Relaxed structures from a DFT study of these cases:
- HfCl4 adsorbed on a full inhibitor layer of acetic acid (bound by AcOH + OH* → C2H3O2* + H2O; 3.9 per nm²) on amorphous Ta2O5 with 4.7 OH per nm²
- the reaction [C2H3O2]H* + HfCl4 → [C2H3O2]HfCl3* + HCl at a full inhibitor layer of acetic acid (bound by AcOH + OH* → C2H3O2* + H2O; 3.9 per nm²) on amorphous Ta2O5 with 4.7 OH per nm²
- HfCl4 adsorbed on a full inhibitor layer of acetic acid (bound by AcOH + OH* → C2H3O2* + H2O; 3.9 per nm²), less one molecule per cell, on amorphous Ta2O5 with 4.7 OH per nm²
- the reaction [C2H3O2]* + HfCl4 → Cl* + [C2H3O2]HfCl3* at a full inhibitor layer of acetic acid (bound by AcOH + OH* → C2H3O2* + H2O; 3.9 per nm²), less one molecule per cell, on amorphous Ta2O5 with 4.7 OH per nm²
- the reaction O-H* + HfCl4 → O-HfCl3* + HCl at a full inhibitor layer of acetic acid (bound by AcOH + OH* → C2H3O2* + H2O; 3.9 per nm²), less one molecule per cell, on amorphous Ta2O5 with 4.7 OH per nm²

They can include metastable forms and reference structures, such as a clean host or a free molecule. Learned potentials proposed many of the starting structures, and made any amorphous part.

A slab (C10Cl4H22HfO71Ta24), relaxed in r2SCAN+rVV10 with the first 49 atoms held:
132
Lattice="11.1278 0 0 -0.443 11.4116 0 0 0 30" pbc="T T F"
H 3.724 9.519 6
H 2.882 7.387 6.176
O 2.842 9.295 6.318
O 2.924 6.495 6.567
H 0.595 9.244 6.573
H 1.854 0.684 7.546
O 0.745 9.534 7.479
H 6.773 5.905 7.679
O 9.882 7.999 7.74
O 7.698 6.181 7.752
O 4.599 10.291 7.785
O 2.536 0.328 8.125
O 4.84 5.154 8.054
Ta 2.679 9.712 8.248
Ta 3.183 6.081 8.387
O 7.596 0.341 8.471
O 9.711 10.951 8.577
H 5.228 4.593 8.747
O 1.61 5.16 8.701
O 10.525 2.332 8.774
O 10.202 5.142 8.752
Ta 9.133 6.652 8.841
O 3.209 7.957 8.753
Ta 5.841 0.005 9.033
O 1.934 2.64 8.963
Ta 10.502 9.309 9.037
O 4.866 1.625 9.154
Ta 9.224 1.087 9.33
Ta 0.371 3.85 9.551
O 7.918 2.576 9.663
O 1.227 9.525 9.707
Ta 3.028 1.444 9.814
O 8.508 8.423 9.819
O 3.427 10.754 9.916
O -0.254 7.551 10.129
O 3.652 5.793 10.381
O 8.093 5.995 10.474
O 5.946 4.169 10.618
O 5.814 10.594 10.649
Ta 7.89 4.029 10.814
O 9.86 3.814 10.904
O 9.649 0.663 11.041
O 5.704 8.032 10.97
O 10.435 9.963 11.014
O 1.763 1.004 11.234
O 3.557 2.826 11.165
O 1.224 3.877 11.188
Ta 7.494 7.897 11.373
O 2.809 8.551 11.393
Ta 4.336 4.612 11.553
Ta 0.827 8.475 11.563
Ta 4.339 9.589 11.638
Ta 0.27 0.028 12.188
O 7.66 9.483 12.401
O -0.064 2.032 12.538
O 7.999 3.555 12.579
O 1.192 6.884 12.577
O 3.714 11.117 12.627
Ta 1.964 2.717 12.715
O 1.04 9.996 12.677
O 2.906 4.653 12.942
O 5.389 5.467 12.903
O 9.983 5.477 12.935
Ta 10.056 3.597 12.967
O 7.675 6.859 13.032
O 10.037 8.294 12.995
O 4.877 8.92 13.367
O 1.671 0.901 13.674
O 3.601 2.334 13.674
O 0.774 3.922 13.8
O 9.972 11.052 13.768
Ta 8.666 9.744 13.97
Ta 1.796 5.845 14.083
Ta 9.694 6.846 14.236
Ta 3.496 0.476 14.276
Ta 6.547 5.854 14.336
O 3.024 7.129 14.597
O 9.34 3.093 14.663
O 7.539 10.948 14.879
O 0.183 6.486 15.05
O 3.006 10.015 14.984
O 5.271 0.786 15.111
Ta 4.217 8.605 15.137
O 6.402 4.122 15.19
O 8.384 5.639 15.166
O 8.748 8.336 15.186
O 5.679 7.083 15.319
H 0.072 1.067 15.628
O 2.318 4.793 15.734
H 0.759 2.623 16.047
Ta 8.046 3.566 15.958
Ta 6.64 0.069 16.121
O 2.788 0.975 16.146
O 5.472 9.735 16.09
C 0.516 1.639 16.449
O 7.546 1.881 16.443
C 1.751 0.933 16.88
H 3.809 3.239 17.018
C 2.522 4.955 17.003
O 3.694 7.932 17.091
Cl -0.105 9.242 17.179
H 10.934 1.719 17.268
O 9.649 4.076 17.253
H 4.596 4.761 17.381
C 3.684 4.179 17.554
O 1.825 5.707 17.691
O 7.635 4.672 17.757
O 7.47 10.849 17.832
H 6.069 8.613 17.928
O 1.788 0.305 17.968
C 8.886 4.759 18.021
O 5.946 0.321 18.093
C 4.192 7.617 18.196
H 6.142 6.956 18.547
H 3.577 4.016 18.624
H 2.675 6.524 18.609
H 9.743 6.57 18.586
C 5.594 7.903 18.595
C 6.57 11.243 18.629
C 9.429 5.637 19.07
O 3.503 6.954 19.059
Hf 0.257 10.403 19.207
H 10.321 5.196 19.51
H 5.615 8.234 19.633
H 8.679 5.874 19.819
Cl 10.608 0.895 19.91
C 6.704 11.17 20.101
Cl 9.978 8.915 20.426
Cl 2.232 9.924 20.365
H 7.493 10.477 20.382
H 7.42 0.754 20.464
H 5.745 10.909 20.548

A slab (C10Cl4H22HfO71Ta24), relaxed in r2SCAN+rVV10 with the first 49 atoms held:
132
Lattice="11.1278 0 0 -0.443 11.4116 0 0 0 30" pbc="T T F"
H 3.724 9.519 6
H 2.882 7.387 6.176
O 2.842 9.295 6.318
O 2.924 6.495 6.567
H 0.595 9.244 6.573
H 1.854 0.684 7.546
O 0.745 9.534 7.479
H 6.773 5.905 7.679
O 9.882 7.999 7.74
O 7.698 6.181 7.752
O 4.599 10.291 7.785
O 2.536 0.328 8.125
O 4.84 5.154 8.054
Ta 2.679 9.712 8.248
Ta 3.183 6.081 8.387
O 7.596 0.341 8.471
O 9.711 10.951 8.577
H 5.228 4.593 8.747
O 1.61 5.16 8.701
O 10.525 2.332 8.774
O 10.202 5.142 8.752
Ta 9.133 6.652 8.841
O 3.209 7.957 8.753
Ta 5.841 0.005 9.033
O 1.934 2.64 8.963
Ta 10.502 9.309 9.037
O 4.866 1.625 9.154
Ta 9.224 1.087 9.33
Ta 0.371 3.85 9.551
O 7.918 2.576 9.663
O 1.227 9.525 9.707
Ta 3.028 1.444 9.814
O 8.508 8.423 9.819
O 3.427 10.754 9.916
O -0.254 7.551 10.129
O 3.652 5.793 10.381
O 8.093 5.995 10.474
O 5.946 4.169 10.618
O 5.814 10.594 10.649
Ta 7.89 4.029 10.814
O 9.86 3.814 10.904
O 9.649 0.663 11.041
O 5.704 8.032 10.97
O 10.435 9.963 11.014
O 1.763 1.004 11.234
O 3.557 2.826 11.165
O 1.224 3.877 11.188
Ta 7.494 7.897 11.373
O 2.809 8.551 11.393
Ta 4.336 4.614 11.555
Ta 0.828 8.458 11.572
Ta 4.333 9.604 11.622
Ta 0.269 0.022 12.189
O 7.668 9.481 12.4
O -0.061 2.033 12.537
O 7.997 3.547 12.576
O 1.175 6.874 12.582
O 3.7 11.126 12.614
Ta 1.961 2.723 12.713
O 1.033 9.989 12.684
O 2.901 4.651 12.932
O 5.387 5.464 12.908
O 9.971 5.47 12.947
Ta 10.05 3.591 12.968
O 7.666 6.86 13.037
O 10.03 8.291 13.012
O 4.919 8.968 13.352
O 1.667 0.901 13.676
O 3.594 2.339 13.691
O 0.773 3.925 13.802
O 9.958 11.057 13.766
Ta 8.675 9.725 13.972
Ta 1.811 5.835 14.113
Ta 3.482 0.475 14.27
Ta 6.544 5.857 14.341
Ta 9.697 6.835 14.253
O 3.029 7.19 14.502
O 9.331 3.076 14.659
O 7.526 10.903 14.901
O 3.001 10.021 14.968
O 5.274 0.75 15.104
O 0.19 6.484 15.063
Ta 4.207 8.608 15.079
O 6.404 4.111 15.172
O 8.376 5.632 15.173
O 8.748 8.319 15.197
O 5.66 7.084 15.319
H 0.043 1.121 15.682
O 2.41 4.91 15.723
H 0.851 2.672 15.844
Ta 8.035 3.547 15.954
Ta 6.637 0.062 16.132
O 2.8 0.946 16.163
O 5.461 9.69 16.151
C 0.566 1.774 16.389
O 7.539 1.85 16.442
H 4.167 3.282 16.504
C 1.758 1.038 16.883
C 2.549 4.607 17.013
O 3.59 7.928 17.045
Cl -0.174 9.502 17.124
H 11.034 2.025 17.214
O 9.662 4.075 17.203
C 3.85 3.924 17.325
H 4.62 4.695 17.445
H 5.687 8.744 17.488
O 7.647 4.601 17.77
O 1.704 4.882 17.834
O 7.347 10.811 17.886
O 1.74 0.504 18.024
C 8.904 4.709 18.013
O 5.841 0.337 18.076
C 4.186 7.821 18.138
H 3.771 3.366 18.255
O 5.403 8.251 18.314
H 9.505 6.577 18.709
C 6.417 11.212 18.654
H 2.823 6.449 19.008
C 9.448 5.551 19.09
Hf 0.042 10.676 19.175
H 10.456 5.23 19.342
C 3.536 7.212 19.316
Cl 10.317 1.168 19.698
H 2.978 8.008 19.822
H 8.783 5.561 19.951
H 4.279 6.825 20.008
C 6.484 11.06 20.122
Cl 9.725 9.151 20.294
H 6.69 10.015 20.357
H 7.783 0.218 20.49
Cl 1.88 10.306 20.588
H 5.563 11.395 20.59

A slab (C10Cl4H22HfO71Ta24), relaxed in r2SCAN+rVV10 with the first 49 atoms held:
132
Lattice="11.1278 0 0 -0.443 11.4116 0 0 0 30" pbc="T T F"
H 3.724 9.519 6
H 2.882 7.387 6.176
O 2.842 9.295 6.318
O 2.924 6.495 6.567
H 0.595 9.244 6.573
H 1.854 0.684 7.546
O 0.745 9.534 7.479
H 6.773 5.905 7.679
O 9.882 7.999 7.74
O 7.698 6.181 7.752
O 4.599 10.291 7.785
O 2.536 0.328 8.125
O 4.84 5.154 8.054
Ta 2.679 9.712 8.248
Ta 3.183 6.081 8.387
O 7.596 0.341 8.471
O 9.711 10.951 8.577
H 5.228 4.593 8.747
O 1.61 5.16 8.701
O 10.525 2.332 8.774
O 10.202 5.142 8.752
Ta 9.133 6.652 8.841
O 3.209 7.957 8.753
Ta 5.841 0.005 9.033
O 1.934 2.64 8.963
Ta 10.502 9.309 9.037
O 4.866 1.625 9.154
Ta 9.224 1.087 9.33
Ta 0.371 3.85 9.551
O 7.918 2.576 9.663
O 1.227 9.525 9.707
Ta 3.028 1.444 9.814
O 8.508 8.423 9.819
O 3.427 10.754 9.916
O -0.254 7.551 10.129
O 3.652 5.793 10.381
O 8.093 5.995 10.474
O 5.946 4.169 10.618
O 5.814 10.594 10.649
Ta 7.89 4.029 10.814
O 9.86 3.814 10.904
O 9.649 0.663 11.041
O 5.704 8.032 10.97
O 10.435 9.963 11.014
O 1.763 1.004 11.234
O 3.557 2.826 11.165
O 1.224 3.877 11.188
Ta 7.494 7.897 11.373
O 2.809 8.551 11.393
Ta 4.339 4.614 11.553
Ta 0.831 8.478 11.555
Ta 4.341 9.595 11.641
Ta 0.265 0.029 12.192
O 7.663 9.484 12.395
O -0.065 2.031 12.538
O 7.998 3.547 12.575
O 1.177 6.872 12.552
O 3.704 11.124 12.619
Ta 1.964 2.714 12.715
O 1.032 9.993 12.683
O 2.908 4.647 12.932
O 5.389 5.469 12.906
O 9.972 5.479 12.94
Ta 10.056 3.599 12.965
O 7.664 6.871 13.043
O 10.028 8.29 13.003
O 4.885 8.948 13.375
O 1.662 0.899 13.679
O 3.588 2.332 13.685
O 0.778 3.926 13.793
O 9.955 11.055 13.77
Ta 8.671 9.726 13.969
Ta 1.799 5.848 14.057
Ta 3.484 0.465 14.275
Ta 6.538 5.867 14.346
Ta 9.699 6.841 14.252
O 3.032 7.141 14.528
O 9.349 3.108 14.661
O 7.517 10.892 14.9
O 0.199 6.485 15.046
O 2.987 10.01 14.961
O 5.264 0.77 15.097
Ta 4.202 8.601 15.139
O 6.397 4.13 15.188
O 8.375 5.648 15.173
O 8.777 8.336 15.207
O 5.658 7.093 15.331
H 0.021 1.085 15.687
O 2.377 4.806 15.701
H 0.852 2.621 15.868
Ta 8.039 3.561 15.952
Ta 6.618 0.051 16.124
O 2.798 0.923 16.18
O 5.414 9.731 16.161
C 0.555 1.72 16.402
O 7.56 1.861 16.389
C 1.742 0.967 16.884
C 2.506 4.958 16.98
O 3.494 7.931 17.032
H 3.905 3.343 17.104
H 11.021 1.962 17.229
O 9.658 4.085 17.23
Cl -0.041 9.224 17.313
H 4.585 4.937 17.353
C 3.717 4.307 17.577
O 1.694 5.611 17.646
O 7.634 4.601 17.777
O 7.358 10.924 17.907
O 1.71 0.377 17.998
C 8.887 4.72 18.027
O 5.872 0.498 18.055
C 3.61 8.001 18.281
H 2.334 6.569 18.512
H 5.541 8.818 18.514
C 6.91 0.018 18.652
H 3.619 4.205 18.654
H 9.591 6.574 18.666
H 4.215 9.951 18.749
C 4.548 8.931 18.951
C 9.413 5.582 19.099
O 2.911 7.251 19.054
Hf 0.043 10.604 19.245
H 10.372 5.206 19.449
Cl 10.361 1.153 19.689
H 8.694 5.694 19.906
H 4.559 8.752 20.022
C 7.028 0.078 20.125
H 7.427 1.062 20.387
Cl 9.642 9.187 20.397
H 7.286 10.74 20.483
H 5.603 11.394 20.585
Cl 1.837 10.31 20.705

A slab (C10H22O71Ta24), relaxed in r2SCAN+rVV10 with the first 49 atoms held:
127
Lattice="11.1278 0 0 -0.443 11.4116 0 0 0 27.5" pbc="T T F"
H 3.724 9.519 6
H 2.882 7.387 6.176
O 2.842 9.295 6.318
O 2.924 6.495 6.567
H 0.595 9.244 6.573
H 1.854 0.684 7.546
O 0.745 9.534 7.479
H 6.773 5.905 7.679
O 9.882 7.999 7.74
O 7.698 6.181 7.752
O 4.599 10.291 7.785
O 2.536 0.328 8.125
O 4.84 5.154 8.054
Ta 2.679 9.712 8.248
Ta 3.183 6.081 8.387
O 7.596 0.341 8.471
O 9.711 10.951 8.577
H 5.228 4.593 8.747
O 1.61 5.16 8.701
O 10.525 2.332 8.774
O 10.202 5.142 8.752
Ta 9.133 6.652 8.841
O 3.209 7.957 8.753
Ta 5.841 0.005 9.033
O 1.934 2.64 8.963
Ta 10.502 9.309 9.037
O 4.866 1.625 9.154
Ta 9.224 1.087 9.33
Ta 0.371 3.85 9.551
O 7.918 2.576 9.663
O 1.227 9.525 9.707
Ta 3.028 1.444 9.814
O 8.508 8.423 9.819
O 3.427 10.754 9.916
O -0.254 7.551 10.129
O 3.652 5.793 10.381
O 8.093 5.995 10.474
O 5.946 4.169 10.618
O 5.814 10.594 10.649
Ta 7.89 4.029 10.814
O 9.86 3.814 10.904
O 9.649 0.663 11.041
O 5.704 8.032 10.97
O 10.435 9.963 11.014
O 1.763 1.004 11.234
O 3.557 2.826 11.165
O 1.224 3.877 11.188
Ta 7.494 7.897 11.373
O 2.809 8.551 11.393
Ta 4.34 4.613 11.552
Ta 0.839 8.477 11.553
Ta 4.322 9.631 11.652
Ta 0.265 0.029 12.19
O 7.66 9.483 12.404
O -0.067 2.032 12.525
O 8.003 3.562 12.579
O 1.178 6.872 12.562
O 3.66 11.1 12.624
Ta 1.965 2.707 12.715
O 1.015 9.982 12.695
O 2.91 4.645 12.931
O 5.394 5.458 12.913
O 9.987 5.48 12.94
Ta 10.068 3.6 12.956
O 10.015 8.281 13.001
O 7.67 6.88 13.065
O 4.906 8.954 13.384
O 1.644 0.892 13.665
O 3.58 2.327 13.69
O 0.78 3.92 13.8
O 9.938 11.056 13.764
Ta 8.685 9.707 13.97
Ta 1.807 5.843 14.057
Ta 3.45 0.483 14.341
Ta 6.546 5.857 14.348
Ta 9.708 6.831 14.259
O 3.047 7.138 14.509
O 9.355 3.077 14.644
O 5.328 0.729 14.974
O 2.979 9.987 14.96
O 7.537 10.837 14.962
O 0.209 6.483 15.06
Ta 4.209 8.598 15.118
O 6.416 4.109 15.184
O 8.389 5.639 15.184
O 8.861 8.348 15.249
O 5.666 7.08 15.339
O 2.406 4.823 15.705
H 0.169 1.03 15.794
Ta 8.055 3.524 15.931
Ta 6.589 0.039 16.105
O 2.812 0.934 16.125
O 5.392 9.723 16.206
O 7.587 1.827 16.386
H 0.742 2.483 16.578
C 0.57 1.416 16.735
C 1.863 0.72 17.044
H 3.926 3.221 16.981
C 2.543 4.858 16.987
O 3.434 7.897 17.017
O 9.698 4.025 17.206
H 4.625 4.793 17.327
H 10.982 1.265 17.539
C 3.756 4.155 17.517
O 1.734 5.441 17.722
O 5.506 0.794 17.836
O 7.682 4.549 17.79
O 2.065 0.039 18.022
C 8.939 4.655 18.012
O 6.923 11.121 18.133
C 3.322 8.155 18.236
H 2.286 6.553 18.513
H 3.419 10.24 18.451
C 6.4 0.369 18.635
H 3.667 3.979 18.587
H 4.969 9.395 18.604
H 9.632 6.506 18.655
C 3.912 9.354 18.868
O 2.672 7.363 19.023
C 9.491 5.509 19.084
H 10.468 5.144 19.389
H 8.796 5.59 19.916
H 3.771 9.324 19.945
C 6.322 0.661 20.089
H 6.666 1.687 20.243
H 5.286 0.609 20.421
H 6.516 11.399 20.656

A slab (C10H22O71Ta24), relaxed in r2SCAN+rVV10 with the first 49 atoms held:
127
Lattice="11.1278 0 0 -0.443 11.4116 0 0 0 27.5" pbc="T T F"
H 3.724 9.519 6
H 2.882 7.387 6.176
O 2.842 9.295 6.318
O 2.924 6.495 6.567
H 0.595 9.244 6.573
H 1.854 0.684 7.546
O 0.745 9.534 7.479
H 6.773 5.905 7.679
O 9.882 7.999 7.74
O 7.698 6.181 7.752
O 4.599 10.291 7.785
O 2.536 0.328 8.125
O 4.84 5.154 8.054
Ta 2.679 9.712 8.248
Ta 3.183 6.081 8.387
O 7.596 0.341 8.471
O 9.711 10.951 8.577
H 5.228 4.593 8.747
O 1.61 5.16 8.701
O 10.525 2.332 8.774
O 10.202 5.142 8.752
Ta 9.133 6.652 8.841
O 3.209 7.957 8.753
Ta 5.841 0.005 9.033
O 1.934 2.64 8.963
Ta 10.502 9.309 9.037
O 4.866 1.625 9.154
Ta 9.224 1.087 9.33
Ta 0.371 3.85 9.551
O 7.918 2.576 9.663
O 1.227 9.525 9.707
Ta 3.028 1.444 9.814
O 8.508 8.423 9.819
O 3.427 10.754 9.916
O -0.254 7.551 10.129
O 3.652 5.793 10.381
O 8.093 5.995 10.474
O 5.946 4.169 10.618
O 5.814 10.594 10.649
Ta 7.89 4.029 10.814
O 9.86 3.814 10.904
O 9.649 0.663 11.041
O 5.704 8.032 10.97
O 10.435 9.963 11.014
O 1.763 1.004 11.234
O 3.557 2.826 11.165
O 1.224 3.877 11.188
Ta 7.494 7.897 11.373
O 2.809 8.551 11.393
Ta 4.335 4.611 11.552
Ta 0.839 8.478 11.556
Ta 4.323 9.627 11.649
Ta 0.267 0.03 12.188
O 7.653 9.48 12.415
O -0.068 2.034 12.525
O 8.003 3.574 12.584
O 1.192 6.885 12.583
O 3.665 11.089 12.63
Ta 1.963 2.707 12.72
O 1.022 9.986 12.69
O 2.911 4.647 12.942
O 5.397 5.448 12.912
O 10.002 5.48 12.936
Ta 10.067 3.6 12.956
O 10.019 8.289 12.997
O 7.684 6.866 13.051
O 4.91 8.925 13.371
O 1.644 0.893 13.665
O 3.576 2.326 13.695
O 0.776 3.918 13.802
O 9.949 11.054 13.764
Ta 8.677 9.723 13.976
Ta 1.802 5.841 14.076
Ta 9.708 6.84 14.246
Ta 3.448 0.479 14.345
Ta 6.565 5.84 14.333
O 9.347 3.066 14.649
O 3.051 7.109 14.578
O 5.335 0.755 14.952
O 2.988 9.97 14.959
O 7.564 10.884 14.966
O 0.199 6.495 15.061
Ta 4.227 8.597 15.11
O 6.427 4.104 15.2
O 8.405 5.629 15.176
O 8.845 8.35 15.241
O 5.711 7.077 15.319
O 2.312 4.803 15.743
H 0.17 0.867 15.898
Ta 8.07 3.531 15.945
Ta 6.589 0.076 16.094
O 2.818 0.896 16.128
O 5.428 9.744 16.138
O 7.579 1.847 16.443
H 0.707 2.304 16.735
C 0.585 1.224 16.845
C 2.514 4.91 17.012
C 1.918 0.571 17.077
H 3.606 3.078 17.139
H 4.596 4.514 17.132
O 3.694 7.86 17.071
O 9.686 4.013 17.245
C 3.665 4.096 17.529
H 11.031 1 17.662
O 1.819 5.635 17.738
O 5.413 0.718 17.796
O 7.685 4.644 17.773
C 8.938 4.703 18.015
O 1.75 11.259 17.999
H 6.204 6.996 18.13
H 5.983 8.737 18.077
O 6.826 11.053 18.141
C 4.201 7.558 18.17
C 5.615 7.826 18.537
C 6.226 0.195 18.62
H 3.697 4.093 18.615
H 9.944 6.437 18.575
H 2.689 6.47 18.614
C 9.516 5.561 19.071
O 3.512 6.916 19.059
H 10.343 5.045 19.555
H 5.73 7.83 19.618
H 8.758 5.876 19.782
C 5.943 0.22 20.079
H 4.501 11.225 20.245
H 5.925 1.258 20.415
H 6.248 11.073 20.633

A slab (C10H22O71Ta24), relaxed in r2SCAN+rVV10 with the first 49 atoms held:
127
Lattice="11.1278 0 0 -0.443 11.4116 0 0 0 27.5" pbc="T T F"
H 3.724 9.519 6
H 2.882 7.387 6.176
O 2.842 9.295 6.318
O 2.924 6.495 6.567
H 0.595 9.244 6.573
H 1.854 0.684 7.546
O 0.745 9.534 7.479
H 6.773 5.905 7.679
O 9.882 7.999 7.74
O 7.698 6.181 7.752
O 4.599 10.291 7.785
O 2.536 0.328 8.125
O 4.84 5.154 8.054
Ta 2.679 9.712 8.248
Ta 3.183 6.081 8.387
O 7.596 0.341 8.471
O 9.711 10.951 8.577
H 5.228 4.593 8.747
O 1.61 5.16 8.701
O 10.525 2.332 8.774
O 10.202 5.142 8.752
Ta 9.133 6.652 8.841
O 3.209 7.957 8.753
Ta 5.841 0.005 9.033
O 1.934 2.64 8.963
Ta 10.502 9.309 9.037
O 4.866 1.625 9.154
Ta 9.224 1.087 9.33
Ta 0.371 3.85 9.551
O 7.918 2.576 9.663
O 1.227 9.525 9.707
Ta 3.028 1.444 9.814
O 8.508 8.423 9.819
O 3.427 10.754 9.916
O -0.254 7.551 10.129
O 3.652 5.793 10.381
O 8.093 5.995 10.474
O 5.946 4.169 10.618
O 5.814 10.594 10.649
Ta 7.89 4.029 10.814
O 9.86 3.814 10.904
O 9.649 0.663 11.041
O 5.704 8.032 10.97
O 10.435 9.963 11.014
O 1.763 1.004 11.234
O 3.557 2.826 11.165
O 1.224 3.877 11.188
Ta 7.494 7.897 11.373
O 2.809 8.551 11.393
Ta 4.337 4.612 11.554
Ta 0.839 8.46 11.563
Ta 4.322 9.637 11.632
Ta 0.265 0.023 12.189
O 7.662 9.486 12.397
O -0.065 2.034 12.522
O 8 3.561 12.578
O 1.167 6.873 12.58
O 3.663 11.112 12.604
Ta 1.958 2.712 12.716
O 1.01 9.978 12.698
O 2.905 4.644 12.932
O 5.396 5.446 12.922
O 9.982 5.471 12.948
Ta 10.061 3.593 12.957
O 10.002 8.28 13
O 7.663 6.878 13.067
O 4.959 8.988 13.357
O 1.639 0.893 13.667
O 3.572 2.332 13.706
O 0.776 3.919 13.808
O 9.926 11.057 13.763
Ta 8.683 9.701 13.965
Ta 1.816 5.83 14.097
Ta 3.443 0.474 14.318
Ta 9.708 6.83 14.261
Ta 6.548 5.853 14.352
O 3.08 7.158 14.429
O 9.334 3.039 14.635
O 2.978 9.975 14.895
O 5.331 0.715 14.965
Ta 4.207 8.595 15.048
O 7.517 10.815 14.969
O 0.206 6.502 15.066
O 6.422 4.101 15.189
O 8.392 5.623 15.186
O 5.668 7.084 15.336
O 8.856 8.342 15.25
O 2.403 4.953 15.743
Ta 8.056 3.508 15.931
Ta 6.587 0.049 16.105
O 2.823 0.846 16.132
H 0.222 0.976 16.153
O 5.372 9.702 16.239
O 7.56 1.813 16.413
H 4.065 3.21 16.49
O 3.335 7.985 16.941
C 2.55 4.642 17.021
C 2.028 0.321 17.07
C 0.695 1.009 17.139
O 9.755 3.963 17.155
C 3.815 3.886 17.306
H 0.838 2.067 17.375
H 4.63 4.612 17.39
H 5.094 9.171 17.733
O 7.767 4.522 17.796
O 1.93 10.81 17.773
H 0.057 0.541 17.884
O 5.478 0.684 17.866
O 1.744 4.966 17.87
C 9.034 4.598 17.988
C 3.507 8.279 18.138
O 6.911 11.03 18.126
H 3.731 3.343 18.245
O 4.581 8.887 18.554
C 6.351 0.2 18.654
H 9.598 6.462 18.713
H 2.056 6.97 18.926
C 9.628 5.424 19.058
H 1.709 8.704 19.057
H 10.667 5.144 19.212
C 2.488 7.943 19.155
H 9.033 5.36 19.967
C 6.18 0.281 20.127
H 2.905 7.982 20.158
H 5.772 1.252 20.401
H 5.006 10.932 20.413
H 7.119 0.086 20.638

A slab (C10Cl4H22HfO71Ta24), relaxed in r2SCAN+rVV10 with the first 49 atoms held:
132
Lattice="11.1278 0 0 -0.443 11.4116 0 0 0 30" pbc="T T F"
H 3.724 9.519 6
H 2.882 7.387 6.176
O 2.842 9.295 6.318
O 2.924 6.495 6.567
H 0.595 9.244 6.573
H 1.854 0.684 7.546
O 0.745 9.534 7.479
H 6.773 5.905 7.679
O 9.882 7.999 7.74
O 7.698 6.181 7.752
O 4.599 10.291 7.785
O 2.536 0.328 8.125
O 4.84 5.154 8.054
Ta 2.679 9.712 8.248
Ta 3.183 6.081 8.387
O 7.596 0.341 8.471
O 9.711 10.951 8.577
H 5.228 4.593 8.747
O 1.61 5.16 8.701
O 10.525 2.332 8.774
O 10.202 5.142 8.752
Ta 9.133 6.652 8.841
O 3.209 7.957 8.753
Ta 5.841 0.005 9.033
O 1.934 2.64 8.963
Ta 10.502 9.309 9.037
O 4.866 1.625 9.154
Ta 9.224 1.087 9.33
Ta 0.371 3.85 9.551
O 7.918 2.576 9.663
O 1.227 9.525 9.707
Ta 3.028 1.444 9.814
O 8.508 8.423 9.819
O 3.427 10.754 9.916
O -0.254 7.551 10.129
O 3.652 5.793 10.381
O 8.093 5.995 10.474
O 5.946 4.169 10.618
O 5.814 10.594 10.649
Ta 7.89 4.029 10.814
O 9.86 3.814 10.904
O 9.649 0.663 11.041
O 5.704 8.032 10.97
O 10.435 9.963 11.014
O 1.763 1.004 11.234
O 3.557 2.826 11.165
O 1.224 3.877 11.188
Ta 7.494 7.897 11.373
O 2.809 8.551 11.393
Ta 4.338 4.612 11.553
Ta 0.842 8.461 11.561
Ta 4.328 9.626 11.643
Ta 0.263 0.024 12.185
O 7.651 9.484 12.405
O -0.065 2.036 12.521
O 8 3.559 12.58
O 1.156 6.876 12.575
O 3.665 11.124 12.594
Ta 1.951 2.725 12.709
O 1.009 9.98 12.697
O 2.903 4.644 12.922
O 5.389 5.447 12.933
Ta 10.059 3.594 12.966
O 9.98 5.472 12.953
O 9.993 8.28 13.002
O 7.657 6.87 13.065
O 4.92 8.983 13.369
O 1.638 0.897 13.672
O 3.58 2.344 13.684
O 0.78 3.923 13.806
O 9.926 11.059 13.758
Ta 8.693 9.693 13.961
Ta 1.834 5.837 14.091
Ta 3.438 0.497 14.281
Ta 9.717 6.825 14.271
Ta 6.553 5.846 14.355
O 3.118 7.147 14.371
O 9.352 3.06 14.649
O 5.374 0.738 14.898
O 2.957 10.02 14.915
O 7.547 10.794 15.007
O 0.223 6.517 15.066
Ta 4.165 8.62 15.091
O 6.425 4.096 15.188
O 8.388 5.628 15.19
O 8.865 8.338 15.249
O 5.72 7.101 15.384
O 2.43 4.972 15.735
Ta 8.052 3.489 15.948
Ta 6.56 0.039 16.054
O 2.924 0.968 16.117
O 5.378 9.718 16.168
H 0.373 0.696 16.415
O 7.587 1.776 16.389
H 4.099 3.338 16.684
H 6.537 7.502 16.855
O 3.301 7.972 16.852
C 2.537 4.771 17.048
C 2.341 0.519 17.222
O 9.712 3.92 17.214
C 0.904 0.937 17.339
H 0.856 2.024 17.448
C 3.801 4.063 17.44
H 4.597 4.811 17.522
O 7.699 4.416 17.815
O 1.7 5.159 17.832
Cl 7.302 7.776 17.909
O 6.082 0.349 17.992
O 2.499 11.276 18.049
C 8.952 4.437 18.101
H 1.067 7.77 18.067
C 3.177 7.824 18.096
H 0.433 0.462 18.196
H 3.68 3.598 18.417
C 1.865 8.101 18.729
O 4.161 7.446 18.802
H 1.796 9.189 18.845
C 5.188 11.125 19.017
O 5.227 9.882 19.077
H 10.548 5.177 19.261
C 9.48 4.996 19.358
H 8.925 5.892 19.632
H 1.795 7.625 19.703
H 5.095 1.575 19.915
Hf 5.601 8.077 20.135
C 5.122 0.518 20.157
H 9.303 4.265 20.152
H 4.132 0.154 20.43
Cl 6.118 5.836 20.66
Cl 7.598 9.106 20.922
H 5.78 0.34 21.012
Cl 4.146 8.616 21.876
